Relaxed surfaces of Sr4Zn3Si20 (Pm-3n)

Miller indices refer to the conventional cell with roughly a = 10.3 Å. A slab's termination, or an adsorbate's site, needn't be the most stable one. Unless it was free, the lattice is the bulk crystal's, which may come from another functional.

A (111) slab (80 Si, 16 Sr and 12 Zn atoms), relaxed in r2SCAN with the first 45 atoms held:
108
Lattice="14.6089 0 0 7.3044 12.6517 0 0 0 27.9538" pbc="T T F"
Si 2.69 1.553 12.093
Si 11.919 1.553 12.093
Si 13.759 3.068 12.123
Si 7.304 9.545 12.093
Si 19.681 10.382 12.123
Si 10.386 11.854 12.123
Zn 12.783 5.272 12.486
Sr 16.435 5.272 12.486
Sr 10.957 8.434 12.486
Zn 18.261 8.434 12.486
Zn 12.783 11.597 12.486
Sr 16.435 11.597 12.486
Si 6.455 1.149 12.848
Si 10.386 5.015 12.848
Si 5.072 6.487 12.848
Si 4.614 2.664 12.879
Si 9.995 2.664 12.879
Si 7.304 7.324 12.879
Si 15.459 2.087 13.511
Si 8.687 10.872 13.511
Si 19.681 12.344 13.511
Si 14.609 8.434 13.664
Sr 7.304 4.217 13.977
Si 0 0 14.29
Si 13.759 6.348 14.443
Si 16.841 8.742 14.443
Si 13.227 10.214 14.443
Si 7.304 1.111 15.075
Si 9.536 1.947 15.105
Si 4.223 3.419 15.105
Si 4.614 5.77 15.075
Si 9.995 5.77 15.075
Si 8.154 7.285 15.105
Sr 3.652 0 15.468
Zn 10.957 0 15.468
Zn 1.826 3.163 15.468
Sr 12.783 3.163 15.468
Sr 5.478 9.489 15.468
Zn 9.131 9.489 15.468
Si 15.459 5.366 15.83
Si 11.527 9.232 15.83
Si 16.841 10.704 15.83
Si 11.919 6.881 15.861
Si 17.299 6.881 15.861
Si 14.609 11.541 15.861
Si 0 0 8.041
Sr 14.609 8.434 8.094
Si 2.289 0.304 8.403
Si 13.201 1.83 8.403
Si 6.424 10.517 8.403
Si 16.941 6.382 8.843
Si 11.666 7.441 8.843
Si 15.22 11.48 8.843
Si 15.001 5.361 9.638
Si 11.751 9.631 9.638
Si 17.074 10.311 9.638
Sr 5.384 0.762 9.698
Zn 9.078 0.768 9.723
Sr 11.257 4.282 9.698
Zn 3.43 4.406 9.723
Zn 9.405 7.478 9.723
Sr 5.272 7.608 9.698
Si 11.526 0.85 9.812
Si 2.277 2.245 9.812
Si 8.11 9.557 9.812
Si 14.65 3.077 9.865
Si 9.949 11.077 9.865
Si 19.228 11.148 9.865
Si 7.304 4.217 10.429
Si 13.271 6.659 10.52
Si 16.815 8.163 10.52
Si 13.741 10.481 10.52
Sr 0 0 11.041
Si 14.609 8.434 11.331
Si 8.115 2.171 11.465
Si 5.127 4.538 11.465
Si 8.671 5.942 11.465
Si 5.963 2.513 16.467
Si 9.451 3.908 16.467
Si 6.499 6.231 16.467
Si 0 0 16.649
Sr 14.609 8.434 16.898
Si 12.412 0.272 17.434
Si 1.334 1.766 17.434
Si 8.167 10.613 17.434
Si 7.304 4.217 17.539
Si 14.567 5.361 18.1
Si 12.337 6.222 18.142
Si 17.661 7.573 18.142
Si 17.292 9.935 18.1
Si 11.968 10.008 18.1
Si 13.829 11.508 18.142
Sr 9.294 0.871 18.205
Zn 5.328 0.961 18.182
Zn 11.113 4.133 18.182
Sr 3.412 4.167 18.205
Zn 5.473 7.557 18.182
Sr 9.207 7.614 18.205
Si 14.31 3.066 18.476
Si 19.408 10.86 18.476
Si 10.109 11.378 18.476
Si 3.042 0.935 18.876
Si 12.278 2.167 18.876
Si 6.593 9.55 18.876
Si 16.006 6.595 19.555
Si 12.317 8.144 19.555
Si 15.503 10.565 19.555
Si 14.609 8.434 19.891

A (211) slab (120 Si, 24 Sr and 18 Zn atoms), relaxed in r2SCAN with the first 54 atoms held:
162
Lattice="14.6089 0 0 0 17.8922 0 0 0 27.561" pbc="T T F"
Si 11.527 4.836 11.917
Si 3.082 13.782 11.917
Si 7.304 1.098 12.23
Sr 5.478 4.473 12.174
Zn 9.131 4.473 12.174
Si 7.304 10.044 12.23
Zn 5.478 13.419 12.174
Sr 9.131 13.419 12.174
Si 6.455 7.818 12.269
Si 8.154 16.764 12.269
Si 2.69 7.062 12.673
Si 11.919 7.062 12.673
Si 2.69 16.008 12.673
Si 11.919 16.008 12.673
Si 13.227 3.448 12.899
Si 1.382 12.394 12.899
Si 5.072 1.128 13.066
Si 9.536 10.075 13.066
Si 8.154 6.43 13.25
Si 0.85 8.48 13.206
Si 6.455 15.376 13.25
Si 13.759 17.426 13.206
Si 2.232 4.836 13.389
Si 12.377 13.782 13.389
Si 8.687 2.516 13.557
Si 5.922 11.462 13.557
Si 4.614 7.848 13.783
Si 9.995 7.848 13.783
Si 4.614 16.794 13.783
Si 9.995 16.794 13.783
Si 0 4.866 14.226
Si 13.759 7.093 14.187
Si 0 13.812 14.226
Si 0.85 16.039 14.187
Sr 1.826 1.491 14.282
Zn 12.783 1.491 14.282
Zn 1.826 10.437 14.282
Sr 12.783 10.437 14.282
Si 10.386 1.128 14.539
Si 4.223 10.075 14.539
Si 5.072 2.516 15.029
Si 9.536 11.462 15.029
Sr 7.304 0 15.337
Si 7.304 3.295 15.337
Zn 3.652 4.473 15.337
Sr 10.957 4.473 15.337
Si 7.304 5.651 15.337
Sr 7.304 8.946 15.337
Si 7.304 12.241 15.337
Sr 3.652 13.419 15.337
Zn 10.957 13.419 15.337
Si 7.304 14.597 15.337
Si 5.072 6.43 15.644
Si 9.536 15.376 15.644
Si 10.299 1.747 7.841
Si 4.31 10.693 7.841
Si 0.826 4.818 7.937
Si 13.783 13.764 7.937
Zn 12.611 1.484 8.188
Si 14.509 6.927 8.247
Zn 1.998 10.43 8.188
Si 0.1 15.873 8.247
Sr 1.956 1.639 8.449
Sr 12.653 10.585 8.449
Si 10.006 3.787 8.772
Si 4.603 12.733 8.772
Si 8.703 0.51 8.869
Si 13.727 3.488 8.933
Si 12.264 7.203 8.852
Si 5.905 9.456 8.869
Si 0.882 12.434 8.933
Si 2.345 16.149 8.852
Si 4.719 3.967 8.964
Si 9.889 12.913 8.964
Si 6.386 5.451 9.074
Si 8.223 14.397 9.074
Si 5.006 1.718 9.174
Si 9.602 10.664 9.174
Si 1.358 8.41 9.329
Si 13.251 17.356 9.329
Si 2.63 4.899 9.506
Si 11.887 4.905 9.521
Si 11.979 13.845 9.506
Si 2.722 13.851 9.521
Sr 8.817 7.571 9.617
Sr 5.792 16.518 9.617
Si 7.214 1.9 9.979
Si 8.07 4.112 9.997
Zn 5.467 7.443 10.04
Si 7.395 10.846 9.979
Si 6.539 13.058 9.997
Zn 9.142 16.389 10.04
Si 3.089 7.084 10.299
Si 11.52 16.03 10.299
Si 12.4 8.514 10.875
Si 2.209 17.46 10.875
Si 14.58 0.312 11.111
Si 14.53 2.681 11.063
Sr 14.576 5.931 11.139
Si 0.029 9.258 11.111
Si 0.078 11.627 11.063
Sr 0.033 14.877 11.139
Zn 3.626 1.542 11.207
Sr 10.868 1.453 11.208
Sr 3.741 10.399 11.208
Zn 10.983 10.488 11.207
Si 2.157 3.479 11.396
Si 12.452 12.425 11.396
Si 10.377 7.827 16.1
Si 4.232 16.774 16.1
Sr 1.855 7.404 16.318
Zn 12.794 7.454 16.34
Sr 12.753 16.35 16.318
Zn 1.814 16.4 16.34
Si 0.065 3.995 16.413
Si 14.543 12.941 16.413
Si 13.74 1.836 16.503
Si 0.868 10.782 16.503
Si 4.621 1.082 16.914
Si 10.031 1.153 16.907
Si 9.988 10.029 16.914
Si 4.578 10.099 16.907
Si 8.621 6.529 17.125
Si 5.988 15.475 17.125
Si 0.883 0.479 17.428
Si 8.179 2.551 17.447
Si 2.269 3.965 17.362
Si 13.725 9.425 17.428
Si 6.43 11.497 17.447
Si 12.34 12.911 17.362
Si 5.056 7.852 17.577
Si 9.553 16.798 17.577
Si 13.292 5.444 17.659
Si 1.317 14.39 17.659
Si 11.938 1.926 18.119
Si 2.671 10.872 18.119
Si 2.739 1.767 18.17
Zn 9.38 4.516 18.189
Si 11.87 10.713 18.17
Zn 5.229 13.462 18.189
Sr 5.306 4.311 18.289
Sr 9.303 13.257 18.289
Si 6.464 1.203 18.45
Si 8.145 10.149 18.45
Si 7.27 7.946 18.457
Si 7.338 16.892 18.457
Si 11.638 4.188 18.805
Si 2.971 13.134 18.805
Si 0.387 6.302 19.03
Si 14.222 15.248 19.03
Sr 11.266 7.471 19.084
Si 0.462 8.536 19.13
Sr 3.343 16.417 19.084
Si 14.147 17.482 19.13
Zn 3.282 7.446 19.291
Zn 11.327 16.392 19.291
Si 2.362 5.176 19.453
Si 12.247 14.122 19.453
Sr 14.605 2.908 19.588
Sr 0.004 11.854 19.588
Si 12.288 0.587 20.075
Si 2.321 9.533 20.075

A (110) slab (80 Si, 16 Sr and 12 Zn atoms), relaxed in r2SCAN:
108
Lattice="10.33 0 0 0 14.6089 0 0 0 30.0089" pbc="T T F"
Si 5.064 1.386 8.189
Sr 2.583 3.652 8.159
Si 0.101 5.918 8.189
Zn 2.583 10.957 8.279
Si 3.067 0.014 8.468
Si 2.098 7.29 8.468
Si 8.618 7.321 8.727
Si 6.877 14.593 8.727
Si 1.086 9.392 9.061
Si 9.046 9.586 9.051
Si 6.449 12.328 9.051
Si 4.08 12.521 9.061
Sr 5.364 9.211 9.715
Sr 10.131 12.702 9.715
Zn 10.322 1.836 9.935
Si 5.18 3.07 9.915
Si 10.315 4.235 9.915
Zn 5.173 5.469 9.935
Si 2.071 0.821 10.507
Si 8.232 0.817 10.478
Si 3.094 6.484 10.507
Si 7.263 6.488 10.478
Sr 5.092 0.017 11.262
Si 7.044 2.715 11.326
Si 8.451 4.59 11.326
Sr 0.073 7.287 11.262
Si 1.904 9.983 11.259
Si 8.415 9.977 11.327
Si 3.261 11.93 11.259
Si 7.08 11.937 11.327
Si 3.298 2.711 11.353
Si 1.867 4.593 11.353
Si 3.154 8.193 12.194
Si 7.179 8.159 12.225
Si 2.011 13.721 12.194
Si 8.316 13.755 12.225
Si 0.012 10.393 12.676
Si 5.153 11.521 12.676
Zn 5.166 9.147 13.202
Zn -0.001 12.766 13.202
Sr 0.08 1.789 13.312
Sr 5.085 5.515 13.312
Si 3.96 2.226 13.586
Si 6.37 2.237 13.555
Si 1.205 5.078 13.586
Si 9.125 5.067 13.555
Si 7.051 0 14.044
Si 1.911 7.319 14.034
Si 8.444 7.304 14.044
Si 3.254 14.595 14.034
Si 0.009 8.713 14.406
Si 5.156 13.2 14.406
Zn 2.583 3.652 15.022
Zn 7.748 3.652 14.987
Sr 2.583 10.957 15.041
Sr 7.748 10.957 14.968
Si 5.174 8.713 15.603
Si 10.321 13.2 15.603
Si 1.886 0 15.965
Si 3.279 7.304 15.965
Si 7.076 7.319 15.975
Si 8.419 14.595 15.975
Si 9.125 2.226 16.423
Si 6.37 5.078 16.423
Si 1.205 2.237 16.454
Si 3.96 5.067 16.454
Sr 5.245 1.789 16.697
Sr 10.25 5.515 16.697
Zn 0.001 9.147 16.807
Zn 5.164 12.766 16.807
Si 5.177 10.393 17.333
Si 10.318 11.521 17.333
Si 2.014 8.159 17.783
Si 8.319 8.193 17.814
Si 7.176 13.721 17.814
Si 3.151 13.755 17.783
Sr 10.257 0.017 18.747
Si 1.879 2.715 18.683
Si 8.463 2.711 18.655
Si 3.286 4.59 18.683
Si 7.032 4.593 18.655
Sr 5.238 7.287 18.747
Si 3.25 9.977 18.682
Si 7.069 9.983 18.75
Si 1.915 11.937 18.682
Si 8.426 11.93 18.75
Si 3.067 0.817 19.531
Si 7.236 0.821 19.501
Si 2.098 6.488 19.531
Si 8.259 6.484 19.501
Zn 5.157 1.836 20.074
Si 0.015 3.07 20.094
Si 5.15 4.235 20.094
Zn 0.008 5.469 20.074
Sr 0.199 9.211 20.294
Sr 4.966 12.702 20.294
Si 6.251 9.392 20.948
Si 9.245 12.521 20.948
Si 3.881 9.586 20.958
Si 1.284 12.328 20.958
Si 3.453 7.321 21.281
Si 1.712 14.593 21.281
Si 8.232 0.014 21.541
Si 7.263 7.29 21.541
Zn 7.748 10.957 21.73
Si 10.229 1.386 21.82
Sr 7.748 3.652 21.85
Si 5.266 5.918 21.82

A (100) slab (40 Si, 8 Sr and 6 Zn atoms), relaxed in r2SCAN with the first 21 atoms held:
54
Lattice="10.33 0 0 0 10.33 0 0 0 24.5281" pbc="T T F"
Sr 5.165 0 10.283
Zn 0 5.165 10.283
Si 1.202 0 10.856
Si 9.128 0 10.856
Si 3.263 3.263 10.963
Si 7.067 3.263 10.963
Si 3.263 7.067 10.963
Si 7.067 7.067 10.963
Si 2.009 5.165 11.663
Si 8.322 5.165 11.663
Zn 2.583 0 12.865
Zn 7.748 0 12.865
Si 3.963 2.009 12.865
Si 6.367 2.009 12.865
Sr 0 2.583 12.865
Sr 5.165 5.165 12.865
Sr 0 7.748 12.865
Si 3.963 8.322 12.865
Si 6.367 8.322 12.865
Si 2.009 5.165 14.067
Si 8.322 5.165 14.067
Sr 0 0 7.669
Si 3.19 1.151 7.782
Si 7.14 1.151 7.782
Zn 5.165 2.389 7.827
Zn 5.165 7.941 7.827
Si 3.19 9.179 7.782
Si 7.14 9.179 7.782
Sr 2.364 5.165 8.222
Sr 7.966 5.165 8.222
Si 0 3.149 8.81
Si 0 7.181 8.81
Si 1.851 1.9 9.586
Si 8.479 1.9 9.586
Si 1.851 8.43 9.586
Si 8.479 8.43 9.586
Si 5.165 3.963 9.663
Si 5.165 6.367 9.663
Si 3.25 3.255 14.773
Si 7.08 3.255 14.773
Si 3.25 7.075 14.773
Si 7.08 7.075 14.773
Si 1.212 0 14.893
Si 9.118 0 14.893
Sr 5.165 0 15.339
Zn 0 5.165 15.295
Si 5.165 4.035 15.875
Si 5.165 6.295 15.875
Si 1.912 1.863 16.066
Si 8.418 1.863 16.066
Si 1.912 8.467 16.066
Si 8.418 8.467 16.066
Si 0 3.067 16.208
Si 0 7.263 16.208
